Relaxed structures from a DFT study of an adlayer of CH3C on Si-terminated C49-TiSi2(021) (axes a < c < b)

They can include metastable forms and reference structures, such as a clean host or a free molecule. Learned potentials proposed many of the starting structures, and made any amorphous part.

A slab (C24H36Si60Ti30), relaxed in rev-vdW-DF2 with the first 50 atoms held:
150
Lattice="11.7086 0 0 -1.6479 11.592 0 0 0 25" pbc="T T F"
Si 1.822 2.099 6
Si 10.859 4.418 6
Si 8.188 6.736 6
Si 5.517 9.055 6
Si 2.845 11.373 6
Si 8.806 2.053 6.371
Si 6.135 4.371 6.371
Si 3.464 6.689 6.371
Si 0.793 9.008 6.371
Si 9.83 11.326 6.371
Ti 7.108 0.096 7.026
Ti 4.437 2.414 7.026
Ti 1.766 4.732 7.026
Ti -0.906 7.051 7.026
Ti 8.132 9.369 7.026
Ti 11.299 2.226 7.299
Ti 8.627 4.544 7.299
Ti 5.956 6.863 7.299
Ti 3.285 9.181 7.299
Ti 0.614 11.499 7.299
Si 9.6 0.269 7.954
Si 6.929 2.587 7.954
Si 4.258 4.906 7.954
Si 1.586 7.224 7.954
Si -1.085 9.543 7.954
Si 4.876 0.222 8.325
Si 2.205 2.541 8.325
Si -0.466 4.859 8.325
Si 8.571 7.177 8.325
Si 5.9 9.496 8.325
Si 0.732 0.844 9.162
Si 9.77 3.162 9.162
Si 7.098 5.481 9.162
Si 4.427 7.799 9.162
Si 1.756 10.117 9.162
Si 7.717 0.797 9.533
Si 5.045 3.115 9.533
Si 2.374 5.434 9.533
Si -0.297 7.752 9.533
Si 8.74 10.07 9.533
Ti 3.347 1.158 10.188
Ti 0.676 3.477 10.188
Ti 9.713 5.795 10.188
Ti 7.042 8.114 10.188
Ti 4.371 10.432 10.188
Ti 10.209 0.97 10.46
Ti 7.538 3.289 10.46
Ti 4.866 5.607 10.46
Ti 2.195 7.926 10.46
Ti -0.476 10.244 10.46
Si 5.83 1.318 11.076
Si 3.18 3.657 11.074
Si 0.478 5.967 11.077
Si 6.891 10.605 11.12
Si 9.553 8.269 11.174
Si 1.115 1.308 11.502
Si 10.219 3.646 11.521
Si 7.466 5.934 11.508
Si 4.828 8.223 11.488
Si 2.16 10.62 11.492
Si 9.709 11.181 12.314
Si 8.774 1.954 12.377
Si 6.028 4.233 12.386
Si 3.341 6.611 12.364
Si 0.727 8.939 12.375
Si 1.262 4.162 12.61
Si 3.978 1.906 12.708
Si 10.325 6.436 12.743
Si 7.574 8.747 12.747
Si 4.997 11.089 12.667
Ti 8.639 4.569 13.344
Ti 3.305 9.225 13.29
Ti 0.646 11.511 13.406
Ti 6.545 1.99 13.485
Ti 11.301 2.255 13.484
Ti 1.065 6.697 13.504
Ti 5.883 6.791 13.483
Ti 3.76 4.44 13.646
Ti 10.174 9.032 13.765
Ti 7.49 11.316 13.757
Si 4.878 0.223 14.14
Si 2.094 2.406 14.221
Si 8.483 6.995 14.288
Si 5.707 9.376 14.3
Si 0.079 4.594 14.642
Si 9.999 11.527 14.566
Si 8.948 2.309 14.8
Si 6.33 4.249 14.822
Si 3.212 6.972 14.758
Si 1.054 9.149 14.794
C 10.002 3.959 14.948
C 2.401 10.459 15.039
C 7.321 5.802 15.077
C 4.709 7.992 15.088
C 10.289 0.997 15.297
C -0.458 10.335 15.262
C 9.326 8.202 15.355
C 6.564 10.569 15.369
C 7.183 2.609 15.451
C 1.246 3.372 15.518
C 4.587 4.526 15.455
C 1.502 7.473 15.537
C 9.925 4.261 16.471
C 2.74 10.634 16.536
H 10.053 5.341 16.646
C 7.369 5.876 16.625
C 4.831 8.039 16.628
H 3.827 10.696 16.664
C 10.482 1.065 16.83
C 6.64 2.153 16.802
C 9.066 8.481 16.795
C -0.251 10.602 16.771
H 6.736 1.07 16.919
H 5.563 2.363 16.863
H 8.956 3.964 16.899
C 4.306 4.611 16.932
C 0.995 6.98 16.879
H -0.097 7.12 16.948
C 6.463 10.718 16.851
H 0.392 11.478 16.938
C 1.431 3.099 16.989
H 1.179 5.901 17.006
H 8.343 6.181 17.007
H 6.628 6.582 17.006
H 5.812 8.399 16.955
H 9.244 9.534 17.042
H 2.329 11.568 16.95
H 11.489 1.396 17.096
H 10.7 3.757 17.058
H 7.152 4.903 17.095
H 3.421 5.232 17.143
H 4.695 7.038 17.056
H 8.037 8.25 17.111
H 4.068 8.675 17.091
H 8.36 0.136 17.183
H 2.011 2.181 17.189
H 2.376 9.804 17.162
H 10.337 0.08 17.288
H 9.774 1.743 17.333
H 4.079 3.606 17.325
H 0.207 9.746 17.294
H 5.474 10.482 17.273
H -1.19 10.805 17.295
H 7.165 10.043 17.372
H 1.977 3.929 17.458
H 9.724 7.887 17.46
H 0.496 3.031 17.561
H 5.131 4.996 17.55
H 7.125 2.632 17.677
H 1.455 7.497 17.745

A slab (C24H36Si60Ti30), relaxed in rev-vdW-DF2 with the first 50 atoms held:
150
Lattice="11.7086 0 0 -1.6479 11.592 0 0 0 25" pbc="T T F"
Si 1.822 2.099 6
Si 10.859 4.418 6
Si 8.188 6.736 6
Si 5.517 9.055 6
Si 2.845 11.373 6
Si 8.806 2.053 6.371
Si 6.135 4.371 6.371
Si 3.464 6.689 6.371
Si 0.793 9.008 6.371
Si 9.83 11.326 6.371
Ti 7.108 0.096 7.026
Ti 4.437 2.414 7.026
Ti 1.766 4.732 7.026
Ti -0.906 7.051 7.026
Ti 8.132 9.369 7.026
Ti 11.299 2.226 7.299
Ti 8.627 4.544 7.299
Ti 5.956 6.863 7.299
Ti 3.285 9.181 7.299
Ti 0.614 11.499 7.299
Si 9.6 0.269 7.954
Si 6.929 2.587 7.954
Si 4.258 4.906 7.954
Si 1.586 7.224 7.954
Si -1.085 9.543 7.954
Si 4.876 0.222 8.325
Si 2.205 2.541 8.325
Si -0.466 4.859 8.325
Si 8.571 7.177 8.325
Si 5.9 9.496 8.325
Si 0.732 0.844 9.162
Si 9.77 3.162 9.162
Si 7.098 5.481 9.162
Si 4.427 7.799 9.162
Si 1.756 10.117 9.162
Si 7.717 0.797 9.533
Si 5.045 3.115 9.533
Si 2.374 5.434 9.533
Si -0.297 7.752 9.533
Si 8.74 10.07 9.533
Ti 3.347 1.158 10.188
Ti 0.676 3.477 10.188
Ti 9.713 5.795 10.188
Ti 7.042 8.114 10.188
Ti 4.371 10.432 10.188
Ti 10.209 0.97 10.46
Ti 7.538 3.289 10.46
Ti 4.866 5.607 10.46
Ti 2.195 7.926 10.46
Ti -0.476 10.244 10.46
Si 5.872 1.3 11.13
Si 3.204 3.658 11.098
Si 9.541 8.295 11.075
Si 6.829 10.612 11.053
Si 0.484 5.993 11.167
Si 1.157 1.259 11.438
Si 10.203 3.645 11.491
Si 7.498 5.922 11.481
Si 4.85 8.298 11.548
Si 2.1 10.551 11.518
Si 6.022 4.211 12.335
Si 9.693 11.234 12.331
Si 8.795 1.986 12.42
Si 3.416 6.616 12.379
Si 0.606 8.845 12.422
Si 1.3 4.12 12.597
Si 7.574 8.798 12.562
Si 3.952 1.878 12.714
Si 4.946 11.043 12.757
Si 10.423 6.519 12.928
Ti -0.301 2.147 13.201
Ti 8.682 4.587 13.326
Ti 5.961 6.746 13.405
Ti 0.56 11.518 13.407
Ti 3.147 9.185 13.464
Ti 7.395 11.306 13.485
Ti 6.497 2.009 13.639
Ti 9.996 9.107 13.553
Ti 3.725 4.417 13.691
Ti 1.273 6.638 13.791
Si 8.362 7.123 14.104
Si 4.832 0.185 14.276
Si 2.127 2.362 14.262
Si 6.441 4.365 14.605
C -0.735 5.684 14.561
Si 6.37 9.177 14.6
Si 11.296 0.021 14.738
Si 3.752 6.839 14.743
Si 0.235 4.136 14.768
Si 0.691 9.311 14.786
Si 9.312 2.156 14.862
C 4.587 8.525 15.039
C 1.972 10.675 15.067
C 5.126 5.491 15.243
C 5.707 1.446 15.337
C 8.028 3.535 15.258
C 2.081 3.937 15.309
C -0.994 10.139 15.325
C 9.512 0.262 15.448
C 11.028 2.672 15.424
C 1.319 7.738 15.497
C 7.664 8.096 15.484
C 10.409 6.177 15.895
H 9.371 5.847 16.046
H 10.446 7.272 16.013
C 4.487 9.034 16.5
H 4.761 10.103 16.552
C 1.888 10.921 16.588
H 0.949 1.913 16.688
H -0.741 5.745 16.747
H 2.931 0.228 16.795
H 7.844 0.173 16.785
C 5.47 1.744 16.779
C -0.131 2.142 16.752
C 8.199 3.742 16.785
C 2.509 4.066 16.759
C 5.221 5.711 16.771
C 7.269 11.512 16.796
H 3.467 3.565 16.948
H 3.464 8.954 16.879
C -1.147 10.079 16.857
H 5.88 2.73 17.047
H 9.266 3.897 17.017
H 2.644 5.118 17.035
C 1.5 7.462 16.972
C 7.864 7.865 16.955
H 7.34 10.436 17.018
H 2.87 11.057 17.05
H 11.083 1.219 17.084
H 4.402 1.759 17.051
H 6.159 6.199 17.052
H 1.411 10.092 17.128
H 9.503 10.181 17.137
H 7.65 4.615 17.173
H 4.413 6.346 17.173
H 7.981 6.802 17.223
H 2.54 7.19 17.221
H 5.142 8.499 17.207
H 5.156 4.761 17.323
H 0.905 6.583 17.269
H 8.798 8.342 17.29
H -0.792 9.12 17.271
H 7.873 2.87 17.374
H -0.611 10.883 17.384
H 5.945 1.01 17.46
H 1.778 3.648 17.47
H 9.368 0.465 17.65
H -0.261 2.875 17.571
H 7.06 8.284 17.579
H 1.22 8.28 17.654

A slab (C30H45Si60Ti30), relaxed in rev-vdW-DF2 with the first 50 atoms held:
165
Lattice="11.7086 0 0 -1.6479 11.592 0 0 0 25" pbc="T T F"
Si 1.822 2.099 6
Si 10.859 4.418 6
Si 8.188 6.736 6
Si 5.517 9.055 6
Si 2.845 11.373 6
Si 8.806 2.053 6.371
Si 6.135 4.371 6.371
Si 3.464 6.689 6.371
Si 0.793 9.008 6.371
Si 9.83 11.326 6.371
Ti 7.108 0.096 7.026
Ti 4.437 2.414 7.026
Ti 1.766 4.732 7.026
Ti -0.906 7.051 7.026
Ti 8.132 9.369 7.026
Ti 11.299 2.226 7.299
Ti 8.627 4.544 7.299
Ti 5.956 6.863 7.299
Ti 3.285 9.181 7.299
Ti 0.614 11.499 7.299
Si 9.6 0.269 7.954
Si 6.929 2.587 7.954
Si 4.258 4.906 7.954
Si 1.586 7.224 7.954
Si -1.085 9.543 7.954
Si 4.876 0.222 8.325
Si 2.205 2.541 8.325
Si -0.466 4.859 8.325
Si 8.571 7.177 8.325
Si 5.9 9.496 8.325
Si 0.732 0.844 9.162
Si 9.77 3.162 9.162
Si 7.098 5.481 9.162
Si 4.427 7.799 9.162
Si 1.756 10.117 9.162
Si 7.717 0.797 9.533
Si 5.045 3.115 9.533
Si 2.374 5.434 9.533
Si -0.297 7.752 9.533
Si 8.74 10.07 9.533
Ti 3.347 1.158 10.188
Ti 0.676 3.477 10.188
Ti 9.713 5.795 10.188
Ti 7.042 8.114 10.188
Ti 4.371 10.432 10.188
Ti 10.209 0.97 10.46
Ti 7.538 3.289 10.46
Ti 4.866 5.607 10.46
Ti 2.195 7.926 10.46
Ti -0.476 10.244 10.46
Si 3.197 3.666 11.042
Si 0.508 6.005 11.049
Si 5.808 1.324 11.146
Si 6.895 10.633 11.072
Si 9.528 8.262 11.153
Si 10.166 3.655 11.544
Si 7.49 5.949 11.521
Si 4.824 8.267 11.481
Si 2.176 10.569 11.538
Si 1.174 1.312 11.554
Si 8.714 1.962 12.344
Si 3.388 6.579 12.338
Si 1.226 4.098 12.421
Si 5.98 4.25 12.398
Si 0.693 8.848 12.398
Si 9.754 11.241 12.356
Si 7.546 8.847 12.629
Si 5.002 11.025 12.563
Si 3.942 2.006 12.765
Si 10.459 6.498 12.782
Ti 5.893 6.847 13.326
Ti 11.181 2.117 13.448
Ti 3.266 9.057 13.381
Ti 8.559 4.732 13.541
Ti 6.557 2.006 13.612
Ti 3.515 4.465 13.589
Ti 1.283 6.434 13.608
Ti 10.107 9.106 13.613
Ti 0.871 11.468 13.597
Ti 7.409 11.303 13.681
Si -0.268 4.54 14.217
C 4.556 1.246 14.34
Si 1.809 2.788 14.296
C 9.667 7.037 14.372
Si 3.777 11.246 14.523
Si 7.957 7.6 14.586
Si 8.891 2.282 14.689
Si 0.967 9.009 14.748
Si 10.065 11.489 14.687
Si 6.039 4.535 14.775
Si 5.969 9.488 14.806
Si 3.552 6.677 14.858
C 7.242 5.912 15.034
C 4.735 8.088 14.989
C 1.288 1.225 15.134
C 10.039 3.735 15.101
C 1.437 4.501 15.095
C 2.252 10.302 15.095
C 10.073 0.827 15.217
C 7.075 2.966 15.383
C -0.699 9.774 15.374
C 4.366 5.016 15.54
C 1.77 7.39 15.452
C 5.326 11.102 15.499
H 3.7 2.757 15.64
H -0.328 6.676 15.649
C 4.203 1.778 15.7
C 10.29 6.781 15.719
C 7.549 9.018 15.669
H 3.561 1.09 16.238
H 9.887 5.89 16.185
H 5.092 1.938 16.31
H 10.077 7.606 16.406
C 10.258 3.688 16.631
C 1.469 4.714 16.591
C 7.57 5.935 16.55
C 4.843 8.002 16.554
C 2.501 10.46 16.614
C 10.097 0.685 16.747
C 1.421 1.442 16.662
H 8.277 5.137 16.787
H 5.551 7.219 16.838
H 2.256 2.094 16.93
C 7.147 2.869 16.909
H 11.08 3.018 16.894
H 0.566 5.223 16.938
H 2.299 5.334 16.905
H 8.055 6.85 16.894
C -0.838 9.835 16.893
H 3.067 11.354 16.88
C 1.544 7.548 16.976
H 3.891 7.762 17.047
H 5.179 8.93 17.028
H 3.079 9.622 17.018
H 8.05 11.294 16.983
C 5.375 11.392 16.995
H 0.549 1.923 17.11
C 4.379 4.723 17.059
H 10.523 4.655 17.072
H 1.585 0.505 17.204
H 11.089 0.711 17.202
H 7.823 2.078 17.239
H 9.381 3.348 17.185
H 1.536 3.786 17.168
H 6.69 5.807 17.197
C 7.714 9.035 17.184
H 9.955 10.347 17.202
H 1.574 10.548 17.189
H 6.336 0.604 17.282
H 9.504 1.419 17.3
H 6.168 2.602 17.338
H 3.75 3.862 17.345
H 0.576 7.109 17.263
H 1.497 8.583 17.321
H -0.887 8.824 17.327
H 8.004 0.086 17.365
H 7.439 3.779 17.441
H 5.381 4.484 17.433
H -0.017 10.321 17.433
H 8.731 8.794 17.518
H 2.294 7.059 17.612
H 5.066 10.53 17.612
H 4.046 5.574 17.674
H 7.063 8.29 17.67
H 7.432 9.974 17.672

A slab (C30H45Si60Ti30), relaxed in rev-vdW-DF2 with the first 50 atoms held:
165
Lattice="11.7086 0 0 -1.6479 11.592 0 0 0 25" pbc="T T F"
Si 1.822 2.099 6
Si 10.859 4.418 6
Si 8.188 6.736 6
Si 5.517 9.055 6
Si 2.845 11.373 6
Si 8.806 2.053 6.371
Si 6.135 4.371 6.371
Si 3.464 6.689 6.371
Si 0.793 9.008 6.371
Si 9.83 11.326 6.371
Ti 7.108 0.096 7.026
Ti 4.437 2.414 7.026
Ti 1.766 4.732 7.026
Ti -0.906 7.051 7.026
Ti 8.132 9.369 7.026
Ti 11.299 2.226 7.299
Ti 8.627 4.544 7.299
Ti 5.956 6.863 7.299
Ti 3.285 9.181 7.299
Ti 0.614 11.499 7.299
Si 9.6 0.269 7.954
Si 6.929 2.587 7.954
Si 4.258 4.906 7.954
Si 1.586 7.224 7.954
Si -1.085 9.543 7.954
Si 4.876 0.222 8.325
Si 2.205 2.541 8.325
Si -0.466 4.859 8.325
Si 8.571 7.177 8.325
Si 5.9 9.496 8.325
Si 0.732 0.844 9.162
Si 9.77 3.162 9.162
Si 7.098 5.481 9.162
Si 4.427 7.799 9.162
Si 1.756 10.117 9.162
Si 7.717 0.797 9.533
Si 5.045 3.115 9.533
Si 2.374 5.434 9.533
Si -0.297 7.752 9.533
Si 8.74 10.07 9.533
Ti 3.347 1.158 10.188
Ti 0.676 3.477 10.188
Ti 9.713 5.795 10.188
Ti 7.042 8.114 10.188
Ti 4.371 10.432 10.188
Ti 10.209 0.97 10.46
Ti 7.538 3.289 10.46
Ti 4.866 5.607 10.46
Ti 2.195 7.926 10.46
Ti -0.476 10.244 10.46
Si 3.189 3.686 11.031
Si 0.492 6.009 11.045
Si 9.531 8.253 11.144
Si 6.892 10.638 11.072
Si 5.817 1.327 11.154
Si 4.844 8.234 11.477
Si 2.174 10.579 11.524
Si 1.168 1.296 11.556
Si 10.153 3.658 11.554
Si 7.476 5.946 11.56
Si 3.353 6.604 12.324
Si 8.717 1.958 12.375
Si 1.202 4.132 12.415
Si 5.993 4.213 12.417
Si 0.736 8.851 12.399
Si 9.729 11.222 12.357
Si 7.543 8.834 12.561
Si 4.993 10.995 12.578
Si 3.929 2.063 12.74
Si 10.4 6.465 12.777
Ti 3.284 9.07 13.3
Ti 11.202 2.108 13.421
Ti 5.804 6.812 13.439
Ti 1.212 6.458 13.545
Ti 3.512 4.535 13.615
Ti 8.529 4.695 13.617
Ti 10.225 9.069 13.575
Ti 0.861 11.456 13.61
Ti 6.594 1.818 13.694
Ti 7.373 11.315 13.757
Si 1.851 2.713 14.201
C 4.458 1.266 14.297
Si -0.141 4.506 14.314
C 9.614 7.067 14.37
Si 3.611 11.243 14.475
Si 7.91 7.733 14.565
Si 8.94 2.273 14.727
Si 6.163 4.56 14.733
Si 5.76 9.595 14.704
Si 10.059 11.476 14.698
Si 1.008 8.888 14.804
Si 3.303 6.846 14.883
C 4.583 8.176 15.017
C 1.335 1.186 15.096
C 10.122 3.708 15.118
C 1.607 4.38 15.107
C 7.222 6.06 15.123
C 2.18 10.265 15.133
C 10.099 0.738 15.313
C 5.246 11.314 15.35
C 7.223 3.093 15.372
C 4.426 5.178 15.379
C -0.786 9.788 15.351
C 7.391 9.215 15.515
H -0.414 6.471 15.581
C 4.296 1.898 15.659
H 3.49 2.647 15.695
C 10.232 6.731 15.691
C 1.611 7.338 15.662
H 5.188 2.457 15.931
H 9.729 5.902 16.172
H 10.194 7.571 16.391
H 4.132 1.159 16.451
C 1.449 1.347 16.627
C 1.832 4.436 16.599
C 7.575 6.259 16.615
C 4.639 8.243 16.581
C 10.336 3.8 16.65
C 2.328 10.358 16.677
C 6.963 0.091 16.829
C 10.131 0.842 16.848
H 8.206 7.131 16.811
H 2.475 1.539 16.948
C 7.181 3.075 16.919
H 2.469 3.613 16.938
C 4.609 5.07 16.904
H 2.332 5.345 16.912
C -0.853 9.858 16.876
H 0.871 2.197 17.001
H 10.99 3.012 17.026
H 10.803 4.742 16.957
H 8.149 5.419 17.014
H 5.351 7.512 16.971
H 3.663 8.037 17.044
H 4.946 9.217 16.974
C 7.535 9.345 17.021
H 3.333 10.637 16.998
H 7.919 0.519 17.113
H 6.192 0.819 17.103
C 1.177 7.187 17.137
H 1.653 11.122 17.086
H 1.137 0.467 17.185
H 9.399 3.733 17.214
H 4.256 4.083 17.239
H 0.913 4.365 17.19
H 5.647 5.111 17.238
H 2.107 9.413 17.188
H 10.077 10.545 17.228
H 11.09 1.141 17.267
H 9.41 1.549 17.27
H 6.202 2.731 17.291
H 6.703 6.411 17.265
H -1.13 8.878 17.297
H 8.249 11.463 17.287
H 7.905 2.399 17.38
H 7.328 4.046 17.396
H 0.499 6.348 17.359
H 8.573 9.288 17.369
H 0.076 10.147 17.378
H 7.096 10.259 17.424
H 4.072 5.82 17.499
H 0.654 8.08 17.498
H 5.166 10.832 17.515
H 7.005 8.539 17.552
H 2.039 7.071 17.817

A slab (C30H45Si60Ti30), relaxed in rev-vdW-DF2 with the first 50 atoms held:
165
Lattice="11.7086 0 0 -1.6479 11.592 0 0 0 25" pbc="T T F"
Si 1.822 2.099 6
Si 10.859 4.418 6
Si 8.188 6.736 6
Si 5.517 9.055 6
Si 2.845 11.373 6
Si 8.806 2.053 6.371
Si 6.135 4.371 6.371
Si 3.464 6.689 6.371
Si 0.793 9.008 6.371
Si 9.83 11.326 6.371
Ti 7.108 0.096 7.026
Ti 4.437 2.414 7.026
Ti 1.766 4.732 7.026
Ti -0.906 7.051 7.026
Ti 8.132 9.369 7.026
Ti 11.299 2.226 7.299
Ti 8.627 4.544 7.299
Ti 5.956 6.863 7.299
Ti 3.285 9.181 7.299
Ti 0.614 11.499 7.299
Si 9.6 0.269 7.954
Si 6.929 2.587 7.954
Si 4.258 4.906 7.954
Si 1.586 7.224 7.954
Si -1.085 9.543 7.954
Si 4.876 0.222 8.325
Si 2.205 2.541 8.325
Si -0.466 4.859 8.325
Si 8.571 7.177 8.325
Si 5.9 9.496 8.325
Si 0.732 0.844 9.162
Si 9.77 3.162 9.162
Si 7.098 5.481 9.162
Si 4.427 7.799 9.162
Si 1.756 10.117 9.162
Si 7.717 0.797 9.533
Si 5.045 3.115 9.533
Si 2.374 5.434 9.533
Si -0.297 7.752 9.533
Si 8.74 10.07 9.533
Ti 3.347 1.158 10.188
Ti 0.676 3.477 10.188
Ti 9.713 5.795 10.188
Ti 7.042 8.114 10.188
Ti 4.371 10.432 10.188
Ti 10.209 0.97 10.46
Ti 7.538 3.289 10.46
Ti 4.866 5.607 10.46
Ti 2.195 7.926 10.46
Ti -0.476 10.244 10.46
Si 3.188 3.686 11.032
Si 0.491 6.009 11.044
Si 9.531 8.253 11.143
Si 6.892 10.638 11.072
Si 5.816 1.327 11.155
Si 4.843 8.235 11.477
Si 2.174 10.579 11.524
Si 1.169 1.294 11.556
Si 10.154 3.658 11.554
Si 7.475 5.945 11.559
Si 3.352 6.606 12.325
Si 8.719 1.959 12.372
Si 1.201 4.132 12.415
Si 5.99 4.213 12.416
Si 0.737 8.851 12.399
Si 9.729 11.219 12.356
Si 7.542 8.833 12.561
Si 4.993 10.995 12.581
Si 3.934 2.066 12.745
Si 10.397 6.46 12.777
Ti 3.284 9.073 13.301
Ti 11.204 2.103 13.418
Ti 5.803 6.814 13.438
Ti 1.208 6.457 13.547
Ti 3.508 4.537 13.615
Ti 8.525 4.693 13.617
Ti 10.228 9.063 13.572
Ti 0.859 11.457 13.605
Ti 6.603 1.822 13.694
Ti 7.371 11.318 13.759
Si 1.85 2.714 14.201
C 4.463 1.273 14.303
Si -0.149 4.5 14.311
C 9.611 7.063 14.369
Si 3.61 11.248 14.479
Si 7.91 7.734 14.564
Si 8.938 2.265 14.727
Si 6.155 4.561 14.733
Si 5.757 9.595 14.707
Si 10.063 11.47 14.698
Si 1.006 8.888 14.804
Si 3.301 6.845 14.885
C 4.579 8.176 15.017
C 1.335 1.185 15.092
C 10.117 3.698 15.121
C 1.598 4.38 15.107
C 7.216 6.061 15.121
C 2.176 10.267 15.131
C 10.105 0.725 15.313
C 7.214 3.095 15.37
C 4.418 5.176 15.382
C -0.793 9.781 15.352
C 5.241 11.309 15.358
C 7.387 9.213 15.517
H -0.421 6.456 15.58
C 4.289 1.902 15.666
H 3.474 2.641 15.699
C 10.227 6.723 15.691
C 1.607 7.339 15.662
H 5.173 2.474 15.94
H 9.719 5.897 16.17
H 10.196 7.564 16.39
H 4.132 1.161 16.457
C 1.443 1.343 16.622
C 1.827 4.434 16.599
C 7.566 6.261 16.613
C 4.632 8.245 16.582
C 10.333 3.799 16.652
C 2.319 10.361 16.675
C 6.956 0.088 16.837
C 10.126 0.84 16.846
H 8.201 7.131 16.808
H 2.469 1.529 16.949
C 7.18 3.077 16.916
H 2.466 3.611 16.934
C 4.604 5.066 16.907
H 2.326 5.343 16.913
C -0.863 9.851 16.877
H 0.867 2.195 16.995
H 10.981 3.009 17.034
H 10.808 4.739 16.952
H 8.139 5.421 17.015
H 5.338 7.511 16.976
H 3.653 8.045 17.042
H 4.942 9.218 16.975
C 7.528 9.344 17.023
H 3.322 10.641 17
H 7.912 0.514 17.125
H 6.186 0.819 17.108
C 1.171 7.187 17.137
H 1.64 11.124 17.081
H 1.123 0.463 17.178
H 9.396 3.743 17.218
H 4.252 4.078 17.24
H 0.91 4.362 17.192
H 5.643 5.107 17.239
H 2.098 9.416 17.185
H 10.066 10.537 17.225
H 11.081 1.141 17.27
H 9.401 1.549 17.258
H 6.204 2.728 17.292
H 6.694 6.416 17.26
H -1.138 8.871 17.298
H 8.241 11.464 17.289
H 7.909 2.403 17.373
H 7.325 4.048 17.394
H 0.496 6.346 17.358
H 8.564 9.283 17.373
H 0.065 10.143 17.381
H 7.091 10.259 17.424
H 4.066 5.814 17.504
H 0.647 8.078 17.498
H 5.154 10.831 17.524
H 6.994 8.54 17.553
H 2.033 7.071 17.817

A slab (C30H45Si60Ti30), relaxed in rev-vdW-DF2 with the first 50 atoms held:
165
Lattice="11.7086 0 0 -1.6479 11.592 0 0 0 25" pbc="T T F"
Si 1.822 2.099 6
Si 10.859 4.418 6
Si 8.188 6.736 6
Si 5.517 9.055 6
Si 2.845 11.373 6
Si 8.806 2.053 6.371
Si 6.135 4.371 6.371
Si 3.464 6.689 6.371
Si 0.793 9.008 6.371
Si 9.83 11.326 6.371
Ti 7.108 0.096 7.026
Ti 4.437 2.414 7.026
Ti 1.766 4.732 7.026
Ti -0.906 7.051 7.026
Ti 8.132 9.369 7.026
Ti 11.299 2.226 7.299
Ti 8.627 4.544 7.299
Ti 5.956 6.863 7.299
Ti 3.285 9.181 7.299
Ti 0.614 11.499 7.299
Si 9.6 0.269 7.954
Si 6.929 2.587 7.954
Si 4.258 4.906 7.954
Si 1.586 7.224 7.954
Si -1.085 9.543 7.954
Si 4.876 0.222 8.325
Si 2.205 2.541 8.325
Si -0.466 4.859 8.325
Si 8.571 7.177 8.325
Si 5.9 9.496 8.325
Si 0.732 0.844 9.162
Si 9.77 3.162 9.162
Si 7.098 5.481 9.162
Si 4.427 7.799 9.162
Si 1.756 10.117 9.162
Si 7.717 0.797 9.533
Si 5.045 3.115 9.533
Si 2.374 5.434 9.533
Si -0.297 7.752 9.533
Si 8.74 10.07 9.533
Ti 3.347 1.158 10.188
Ti 0.676 3.477 10.188
Ti 9.713 5.795 10.188
Ti 7.042 8.114 10.188
Ti 4.371 10.432 10.188
Ti 10.209 0.97 10.46
Ti 7.538 3.289 10.46
Ti 4.866 5.607 10.46
Ti 2.195 7.926 10.46
Ti -0.476 10.244 10.46
Si 0.527 5.953 11.048
Si 5.804 1.324 11.137
Si 3.159 3.647 11.062
Si 9.53 8.265 11.147
Si 6.897 10.641 11.064
Si 4.809 8.278 11.448
Si 7.494 5.973 11.519
Si 2.175 10.575 11.539
Si 1.182 1.311 11.58
Si 10.194 3.674 11.578
Si 3.387 6.578 12.285
Si 8.762 1.965 12.354
Si 6.005 4.266 12.364
Si 0.66 8.871 12.389
Si 9.749 11.234 12.394
Si 5.019 11.028 12.54
Si 1.25 4.098 12.606
Si 7.506 8.834 12.565
Si 10.487 6.521 12.697
Si 3.962 1.95 12.766
Ti 5.832 6.879 13.264
Ti 3.285 9.062 13.347
Ti 3.683 4.418 13.446
Ti 11.28 2.138 13.529
Ti 1.249 6.586 13.482
Ti 6.583 2.036 13.579
Ti 8.49 4.789 13.597
Ti 0.849 11.409 13.632
Ti 9.899 9.051 13.687
Ti 7.441 11.268 13.751
C 4.628 1.229 14.347
C 9.596 6.855 14.258
Si -0.146 4.595 14.524
Si 7.906 7.48 14.458
Si 3.85 11.216 14.53
Si 1.956 2.951 14.646
Si 5.992 9.384 14.649
Si 8.945 2.29 14.676
Si 6.005 4.576 14.742
Si 3.58 6.61 14.739
Si 0.962 9.056 14.726
Si -1.617 11.508 14.726
C 9.911 3.874 15.045
C 4.703 8.06 14.982
C 1.409 1.218 15.052
C 2.344 10.256 15.126
C 7.061 6.006 15.187
C 10.139 0.848 15.3
C 7.117 2.981 15.326
C 1.671 7.309 15.326
C 7.777 9.134 15.304
C -0.648 9.911 15.364
C 5.464 11.021 15.403
C 4.226 4.944 15.473
C 10.2 6.878 15.644
C 4.436 1.771 15.74
H 4.692 2.822 15.791
C 1.04 4.065 15.817
H -0.618 6.236 15.754
H 10.573 7.875 15.872
H 3.429 1.669 16.133
H 9.479 6.62 16.426
H 5.09 1.252 16.457
C 9.718 4.2 16.544
C 4.664 8.135 16.543
C 1.527 1.109 16.602
H 8.763 4.706 16.643
C 6.984 6.298 16.705
C 2.516 10.437 16.656
C 10.207 1.157 16.809
C 1.604 7.153 16.833
C 8.101 9.313 16.784
H 2.277 0.363 16.855
C 7.072 3.042 16.857
C 4.025 4.577 16.947
H 10.467 4.874 16.948
H 6.92 7.366 16.901
H 3.768 8.656 16.867
C -0.625 9.839 16.916
C 5.715 11.315 16.874
H 10.912 1.964 17.023
H 4.646 7.144 17.014
H 5.509 8.669 16.994
H 8.515 10.298 16.985
H 3.563 10.532 16.951
H 2.048 11.356 17.023
H 0.631 0.789 17.13
H 1.835 2.039 17.089
H 3.421 3.67 17.082
H 2.009 6.178 17.112
H 8.834 8.579 17.142
H 6.774 11.345 17.116
H 6.927 0.678 17.185
H 9.24 1.463 17.222
H 6.137 2.589 17.212
H 9.692 3.351 17.227
H 6.118 5.847 17.2
H 0.555 7.169 17.174
H 7.101 4.048 17.286
C 0.882 4.093 17.311
H 7.875 5.965 17.261
H -0.81 8.811 17.271
H 2.1 9.623 17.258
H 10.51 0.303 17.434
H 7.877 2.49 17.352
H 2.135 7.896 17.441
H 0.324 10.136 17.363
H -1.385 10.454 17.404
H 4.967 4.379 17.476
H 3.541 5.379 17.52
H 7.228 9.219 17.45
H 5.29 10.555 17.556
H 0.194 3.298 17.655
H 0.442 5.025 17.692
H 1.813 3.931 17.872
